Relaxed surfaces of Y2Fe14Ga3C2 (C2/m)

Miller indices refer to the conventional cell with roughly a = 9.9 Å, b = 8.7 Å, c = 6.6 Å, beta = 98.5°. A slab's termination, or an adsorbate's site, needn't be the most stable one. Unless it was free, the lattice is the bulk crystal's, which may come from another functional.

A (20-1) slab (6 C, 42 Fe, 9 Ga and 6 Y atoms, net moment 105.4 μB), relaxed in r2SCAN with the first 21 atoms held:
63
Lattice="8.64 0 0 -4.32 7.5953 0 0 0 26.9397" pbc="T T F"
Y 4.32 2.572 11.86
C 2.16 1.283 12.035
C 6.48 1.283 12.035
Fe -1.232 2.926 12.036
Fe 1.232 2.926 12.036
Fe -2.499 5.081 12.035
Fe 2.499 5.081 12.035
Fe -1.232 7.235 12.033
Fe 1.232 7.235 12.033
Y 4.32 7.589 12.21
Fe 0 5.09 13.2
Fe 2.172 1.295 13.975
Fe 6.468 1.295 13.975
Fe 4.32 5.055 13.985
Ga 4.32 0.026 14.14
Ga -2.16 3.823 14.14
Ga 2.16 3.823 14.14
Fe 0 2.592 14.294
Fe -2.148 6.351 14.304
Fe 2.148 6.351 14.304
Fe 4.32 2.557 15.08
C 2.162 3.798 7.713
C 6.478 3.798 7.713
Y 0 5.022 7.794
Fe 2.445 0.055 7.859
Fe 6.195 0.055 7.859
Fe 1.279 2.16 7.9
Fe 7.361 2.16 7.9
Fe 3.123 5.402 7.895
Fe 5.517 5.402 7.895
Y 4.32 2.564 8.123
Fe 0 0.007 8.794
Fe 0 7.573 9.726
Fe -2.144 3.821 9.761
Fe 2.144 3.821 9.761
Ga 0 2.523 9.947
Ga -2.173 6.35 9.94
Ga 2.173 6.35 9.94
Fe 2.147 1.265 10.086
Fe 6.493 1.265 10.086
Fe 4.32 5.113 10.102
Fe 0 5.073 10.859
Y 0 0.069 16.01
Fe 3.086 0.446 16.249
Fe 5.554 0.446 16.249
C -2.153 6.367 16.217
C 2.153 6.367 16.217
Fe 1.835 2.56 16.262
Fe 6.805 2.56 16.262
Fe 3.112 4.721 16.251
Fe 5.528 4.721 16.251
Y 0 5.111 16.379
Fe 4.32 2.595 17.517
Fe 0 2.518 17.906
Fe -2.236 6.414 18.093
Fe 2.236 6.414 18.093
Fe 4.32 0.073 18.378
Fe -2.168 3.84 18.357
Fe 2.168 3.84 18.357
Ga 2.163 1.317 18.537
Ga 6.477 1.317 18.537
Ga 4.32 5.074 18.59
Fe 0 0.027 19.011

A (13-2) slab (10 C, 70 Fe, 15 Ga and 10 Y atoms, net moment 175.4 μB), relaxed in r2SCAN with the first 31 atoms held:
105
Lattice="8.7379 0 0 4.3164 14.6809 0 0 0 25.9948" pbc="T T F"
Fe 7.452 5.062 11.165
Fe 9.951 5.079 11.197
Fe 4.308 13.681 11.478
Fe 8.681 13.02 11.884
Ga 8.713 3.085 11.957
Fe 4.324 7.831 12.031
C 10.871 10.425 11.957
Fe 8.696 7.17 12.436
Fe 1.236 1.107 12.749
Fe 7.474 1.091 12.718
Fe 6.524 8.741 12.941
Fe 10.854 8.754 12.943
Y 4.316 1.433 12.955
Fe 2.432 6.172 13.04
C 4.319 6.17 13.034
Fe 6.206 6.168 13.028
Ga 6.477 13.51 13.034
Ga 10.846 13.51 13.034
Fe 2.114 3.599 13.127
Fe 6.522 3.586 13.126
Y 4.322 10.907 13.113
Fe 7.402 11.232 13.319
Fe 9.901 11.249 13.351
Fe 8.68 5.17 13.632
Fe 4.314 4.509 14.038
C 6.505 1.914 14.111
Ga 8.663 9.255 14.111
Fe 4.274 14 14.184
Fe 8.646 13.34 14.59
Fe 7.425 7.261 14.871
Fe 9.923 7.277 14.903
Ga 4.421 5.523 7.907
Fe 8.553 10.388 7.957
C 7.354 11.947 7.991
Fe 4.258 9.559 8.262
Fe 3.274 3.343 8.511
C 8.7 8.526 8.485
Ga 2.093 1.091 8.597
Ga 6.735 1.253 8.638
Fe 6.771 8.428 8.617
Fe 10.616 8.534 8.614
Fe 5.713 3.491 8.67
Y 8.747 3.709 8.709
Fe 10.915 11.03 8.739
Y 8.989 13.469 8.697
Fe 6.309 10.751 8.785
Fe 2.263 5.939 8.93
Fe 6.057 13.27 8.882
Fe 6.564 5.846 8.964
Fe 12.126 13.778 9.165
Fe 4.344 7.541 9.444
Fe 8.734 6.914 9.534
C 2.138 4.228 9.732
Fe 4.354 1.667 9.867
Ga 4.347 11.649 9.852
Fe 8.794 1.05 10.335
Fe 3.079 9.596 10.56
Fe 5.559 9.565 10.672
Fe 2.155 2.549 10.778
Fe 6.576 2.578 10.801
Y 8.687 9.9 10.764
Fe 6.824 14.591 10.776
Fe 6.297 0.025 10.852
Ga 6.592 7.36 10.877
Ga 10.821 7.38 10.877
C 8.706 14.66 10.855
Y 4.346 4.717 11.001
Fe 10.899 12.103 10.986
Fe 6.511 12.022 11.051
Fe 2.12 0.234 15.086
Fe 6.488 0.25 15.089
Y 4.287 7.602 15.068
Ga 2.043 4.968 15.173
Ga 6.55 4.967 15.178
Fe 10.794 9.804 15.241
Fe 6.141 12.331 15.225
Fe 11.119 12.346 15.224
C 4.263 12.355 15.207
Y 8.681 2.441 15.284
Fe 6.471 9.774 15.285
Fe 2.998 2.713 15.445
Fe 5.539 2.747 15.505
Fe 8.611 11.347 15.805
Fe 4.276 10.678 16.22
Ga 4.291 0.71 16.251
C 6.445 8.082 16.341
Fe 8.635 5.512 16.498
Fe 4.276 4.761 16.587
Fe 7.297 13.434 16.958
Fe 9.847 13.37 16.952
Fe 2.2 6.408 17.161
Fe 6.344 6.376 17.182
Y 4.241 13.852 17.194
Fe 6.485 1.331 17.348
Fe 2.071 1.377 17.328
Y 8.613 8.635 17.305
Fe 2.858 8.826 17.277
Fe 1.833 3.832 17.389
Fe 6.715 3.813 17.423
Ga 10.724 11.119 17.445
C 8.641 3.894 17.488
Fe 5.298 8.982 17.517
Ga 6.513 11.169 17.488
Fe 4.271 2.777 17.785
Fe 8.653 2.18 18.279

A (33-1) slab (10 C, 70 Fe, 15 Ga and 10 Y atoms, net moment 173.9 μB), relaxed in r2SCAN with the first 37 atoms held:
105
Lattice="6.5352 0 0 -1.4472 20.0688 0 0 0 25.6005" pbc="T T F"
Y 1.313 10.784 11.041
Fe 5.073 17.897 10.958
Fe -0.01 5.764 11.086
Fe 4.575 10.768 11.059
Fe 4.134 4.448 11.261
Fe 3.385 8.573 11.631
Fe 2.675 18.64 11.61
Fe 0.205 19.65 11.584
Ga 2.511 6.207 11.863
C 5.055 16.241 11.863
Fe 1.636 3.841 12.095
Fe 3.369 12.833 12.142
Fe 0.899 13.842 12.115
Fe 0.888 7.966 12.464
Fe 5.031 6.65 12.639
Fe 0.447 1.646 12.667
Y 3.708 1.63 12.685
Fe 5.037 14.586 12.768
C 2.132 9.31 12.916
Ga 5.4 9.31 12.916
Ga 4.676 19.345 12.916
Fe 5.763 4.035 13.064
Y 0.556 16.991 13.147
Fe -0.767 11.971 13.193
Fe 3.818 16.974 13.165
Fe 3.377 10.655 13.368
Fe 3.365 4.779 13.717
Fe 0.895 5.788 13.691
Fe 2.628 14.78 13.738
C 5.745 2.379 13.969
Ga 1.754 12.414 13.969
Fe 0.879 10.048 14.201
Fe 2.612 19.04 14.248
Fe 0.142 20.049 14.222
Fe 0.131 14.173 14.571
Fe 4.274 12.857 14.746
Y 2.951 7.837 14.791
C 0.069 3.744 7.851
Ga 2.914 14.137 7.87
Fe 2.32 1.507 8.048
Fe 5.09 0.366 8.085
Fe 1.658 11.57 8.089
Fe 0.995 15.688 8.39
Fe 0.574 9.339 8.536
Fe -0.02 2.163 8.562
Y 3.656 9.266 8.612
Fe 5.391 14.2 8.562
Ga -1.175 16.916 8.581
Ga -0.272 6.89 8.677
Fe -0.744 11.696 8.816
C 2.233 16.983 8.789
Fe 5.35 4.589 8.882
Y 2.015 4.641 8.954
Fe -0.69 19.63 9.018
Fe 3.423 18.27 9.244
Fe 4.126 2.417 9.493
Fe 1.059 13.464 9.491
Fe 3.46 12.455 9.551
C 5.749 10.026 9.693
Ga 3.293 0.019 9.781
Fe 0.906 17.733 9.929
Fe 1.641 7.673 10.037
Fe 4.182 6.628 10.069
Fe 1.619 1.782 10.357
Fe -0.267 15.512 10.549
Fe 5.806 0.439 10.584
Y 3.019 15.519 10.628
Fe 5.772 8.385 10.661
C 2.87 3.137 10.792
Ga 6.141 3.113 10.81
Ga 5.498 13.081 10.849
Fe -0.301 7.871 14.789
Fe 5.748 0.744 14.911
Ga 5.314 5.541 14.974
C 1.396 15.492 15.038
Ga 4.64 15.492 15.032
Y 1.217 3.155 15.245
Fe 5.022 10.253 15.186
Fe 4.54 3.115 15.284
Fe 4.992 18.176 15.269
Fe 2.644 16.862 15.485
Fe 2.613 10.95 15.807
Fe 0.092 11.999 15.777
Fe 3.346 0.896 15.907
C 5.052 8.598 16.147
Ga 0.961 18.612 16.067
Fe 3.171 5.192 16.272
Fe 0.816 6.159 16.307
Fe 0.133 16.206 16.33
Fe 0.844 0.39 16.623
Fe -0.995 14.012 16.843
Y 2.257 14.011 16.82
Fe 3.484 19.065 16.811
C 2.053 1.695 17.027
Fe 4.979 6.909 16.998
Y 0.603 9.342 17.238
Ga 4.52 11.763 17.186
Ga 5.41 1.677 17.268
Fe 5.407 4.419 17.263
Fe 3.686 9.281 17.296
Fe 4.261 16.462 17.272
Fe 3.322 2.986 17.393
Fe 2.626 7.053 17.738
Fe -0.856 18.255 17.745
Fe 1.89 17.091 17.798

A (131) slab (10 C, 70 Fe, 15 Ga and 10 Y atoms, net moment 172.9 μB), relaxed in r2SCAN with the first 32 atoms held:
105
Lattice="8.7379 0 0 0.0447 12.6296 0 0 0 27.8253" pbc="T T F"
Fe 3.131 8.419 11.736
Fe 5.63 8.417 11.772
Fe 2.166 2.267 12.648
Fe 6.574 2.257 12.64
C 2.183 4.207 12.657
Fe 2.2 6.148 12.665
Fe 6.53 6.158 12.673
Ga 2.206 10.522 12.657
Ga 6.574 10.522 12.657
Fe 7.519 12.627 13.542
Fe 1.28 12.625 13.577
Y 4.316 0.17 13.921
Ga 8.713 2.1 13.909
Y 4.372 4.03 13.897
Fe 8.731 6.475 13.921
Fe 4.358 7.25 13.911
Fe 1.884 8.416 13.902
Fe 6.848 8.413 13.915
C 8.735 8.415 13.909
Fe 4.374 9.579 13.906
Fe 8.74 10.355 13.896
Fe 7.452 4.204 14.24
Fe 1.213 4.203 14.275
Fe 2.203 10.672 15.144
Fe 2.114 1.943 15.177
Fe 6.522 1.933 15.169
Ga 2.158 6.307 15.16
Ga 6.527 6.307 15.16
Fe 6.533 10.682 15.152
C 6.549 12.622 15.16
Fe 3.103 8.412 16.045
Fe 5.602 8.41 16.081
Ga 2.481 6.445 7.73
Fe 6.65 1.985 7.844
Fe 7.749 8.244 8.594
C 0.085 4.22 8.72
Fe 1.992 4.313 8.861
Fe 6.907 4.281 8.895
Fe 0.145 6.132 8.876
Fe 1.425 8.352 8.905
Ga 0.083 10.457 8.888
Fe 0.029 2.325 8.965
Y 4.376 8.536 9.02
Y 4.507 12.545 8.999
Fe 4.554 3.06 9.111
Fe 4.473 5.366 9.063
Fe 1.247 12.594 9.277
Fe 7.597 12.615 9.305
Ga 2.295 2.083 9.947
C 6.549 8.406 10.039
Fe 6.581 6.446 10.077
Ga 6.653 2.134 10.247
Fe 2.263 6.421 10.199
Fe 2.23 10.422 10.171
Fe 6.648 10.358 10.153
Fe 3.157 4.176 11.038
Fe 5.716 4.238 11.123
Fe 2.476 0.024 11.386
C 4.388 0.004 11.393
Fe 0.068 1.201 11.399
Fe 4.38 1.949 11.423
Y 0.02 4.381 11.37
Y 8.747 8.235 11.41
Fe 4.41 10.688 11.393
Fe 8.773 11.466 11.429
Fe 6.327 12.626 11.416
Ga 4.396 6.301 11.475
Fe 4.303 2.261 16.399
Fe 8.657 3.019 16.407
Fe 2.41 4.19 16.426
C 4.316 4.191 16.436
Fe 6.222 4.203 16.425
Fe 8.692 5.355 16.402
Fe 4.307 6.133 16.417
Y 8.689 8.586 16.411
Ga 4.35 10.517 16.361
Y 8.714 12.436 16.465
Fe 3.045 12.603 16.699
Fe 5.577 12.613 16.792
Ga 2.015 2.023 17.603
Ga 6.531 2.06 17.639
Fe 2.09 6.452 17.641
Fe 2.16 10.377 17.629
Fe 6.494 6.455 17.669
C 2.173 8.39 17.709
Fe 6.459 10.393 17.74
Fe 1.119 4.131 18.541
Fe 7.451 4.166 18.641
Fe 4.242 1.207 18.732
Fe 4.289 11.475 18.781
Y 4.205 4.329 18.901
Ga 8.722 6.332 18.897
Y 4.324 8.298 18.885
Fe 8.631 1.813 18.968
Fe 0.043 10.664 18.974
Fe 6.746 12.537 18.996
Fe 1.84 12.579 19.013
Fe 7.308 8.49 19.063
C 8.666 12.561 19.127
Fe 1.046 8.526 19.176
Fe 2.105 2.186 20.024
Fe 6.342 2.339 20.043
Fe 6.547 6.034 19.978
C 6.273 4.209 20.133
Ga 2.343 10.435 20.14
